Relaxed structures from a DFT study of the aqueous equilibrium [Ni(H2O)6]²⁺ + H2NSO3⁻ ⇌ [Ni(H2NSO3)(H2O)5]⁺ + H2O; ligand, in any protonation state: sulfamate

They can include metastable forms and fragments. Learned potentials proposed many of the starting structures.

A dissolved species (12 H, 1 N, 1 Ni, 8 O and 1 S atoms, charge +1, triplet), relaxed in B3LYP-D4 in a continuum of water:
23
pbc="F F F"
Ni -0.011 -0.526 -0.148
O 0.379 4.019 0.15
S 0.074 2.713 0.701
N 0.32 1.556 -0.542
O 1 2.28 1.745
O -1.335 2.529 1.046
H 1.289 1.636 -0.873
H -0.285 1.798 -1.335
O 1.052 -0.437 1.639
O -0.982 -0.654 -2.002
O -1.854 -0.131 0.736
O -0.351 -2.558 0.251
O 1.791 -0.936 -1.136
H 1.121 0.508 1.91
H 0.606 -0.893 2.371
H -1.936 -0.816 -1.921
H -0.65 -1.356 -2.586
H -1.88 0.822 0.986
H -2 -0.626 1.558
H 0.444 -3.109 0.164
H -1.006 -2.962 -0.341
H 1.731 -1.604 -1.839
H 2.485 -1.256 -0.536

A dissolved species (10 H, 1 N, 1 Ni, 7 O and 1 S atoms, charge +1, triplet), relaxed in B3LYP-D4 in a continuum of water:
20
pbc="F F F"
Ni 0.257 0.069 -0.282
O -3.334 1.036 1.103
S -2.36 0.076 0.639
N -0.892 0.283 1.501
O -1.851 0.36 -0.727
O -2.694 -1.323 0.832
H -0.816 -0.383 2.276
H -0.807 1.237 1.868
O 0.918 -0.077 -2.235
O 2.153 -0.1 0.522
O 0.484 2.137 -0.357
O -0.029 -2.003 -0.3
H 1.631 0.537 -2.476
H 1.238 -0.961 -2.482
H 2.182 -0.529 1.394
H 2.778 -0.598 -0.031
H 1.407 2.43 -0.434
H 0.015 2.559 -1.096
H 0.622 -2.481 0.24
H -0.901 -2.27 0.046

A dissolved species (12 H, 1 N, 1 Ni, 8 O and 1 S atoms, charge +1, triplet), relaxed in B3LYP-D4 in a continuum of water:
23
pbc="F F F"
Ni -0.013 -0.524 -0.145
O 0.388 4.019 0.16
S 0.084 2.712 0.71
N 0.32 1.559 -0.538
O 1.018 2.275 1.746
O -1.322 2.531 1.065
H 1.286 1.636 -0.876
H -0.291 1.804 -1.326
O 1.055 -0.444 1.64
O -0.988 -0.645 -1.996
O -1.851 -0.128 0.749
O -0.356 -2.557 0.248
O 1.792 -0.934 -1.128
H 1.135 0.501 1.908
H 0.604 -0.891 2.374
H -1.939 -0.823 -1.916
H -0.647 -1.336 -2.589
H -1.873 0.823 1.003
H -1.992 -0.627 1.569
H 0.443 -3.106 0.182
H -0.994 -2.963 -0.361
H 1.706 -1.49 -1.92
H 2.435 -1.391 -0.561

A dissolved species with 12 outer waters (36 H, 1 N, 1 Ni, 20 O and 1 S atoms, charge +1, triplet), relaxed in B3LYP-D4 in a continuum of water:
59
pbc="F F F"
Ni -0.231 0.012 0.262
O -0.645 4.585 0.299
S -0.704 3.277 0.927
N -0.32 2.117 -0.254
O 0.315 3.095 1.969
O -2.044 2.885 1.362
H 0.594 2.364 -0.663
H -1.028 2.233 -1.004
O 0.544 0.418 2.137
O -0.925 -0.521 -1.676
O -2.207 0.151 0.973
O -0.087 -2.035 0.644
O 1.72 -0.136 -0.533
H 0.46 1.367 2.364
H 0.231 -0.112 2.904
H -1.804 -0.963 -1.589
H -0.293 -1.188 -2.037
H -2.363 1.091 1.207
H -2.341 -0.383 1.81
H 0.583 -2.258 1.33
H -0.909 -2.541 0.842
H 1.753 -0.854 -1.209
H 2.4 -0.332 0.158
O -0.943 1.046 -3.938
H -0.988 0.457 -3.146
H -1.538 0.643 -4.589
O 2.494 2.367 -1.278
H 2.338 1.396 -1.224
H 2.949 2.528 -2.117
O 3.507 -0.269 1.518
H 4.441 -0.42 1.306
H 3.406 0.714 1.61
O -3.359 -1.454 -0.896
H -4.216 -1.282 -1.315
H -3.226 -0.746 -0.223
O 3.133 2.461 1.438
H 3.065 2.536 0.461
H 2.241 2.715 1.741
O -0.001 -1.409 4.109
H 0.247 -1.238 5.03
H 0.756 -1.891 3.699
O 1.632 0.131 -4.506
H 0.734 0.528 -4.418
H 1.715 -0.108 -5.442
O -2.314 2.822 -2.282
H -3.185 2.43 -2.117
H -1.92 2.269 -2.993
O 1.95 -2.37 2.477
H 2.491 -3.172 2.528
H 2.56 -1.642 2.213
O -2.563 -1.466 3.058
H -1.681 -1.521 3.489
H -2.615 -2.258 2.483
O 1.282 -1.79 -2.626
H 1.538 -2.694 -2.859
H 1.486 -1.214 -3.408
O -2.513 -3.299 0.963
H -2.964 -2.826 0.226
H -2.637 -4.246 0.803
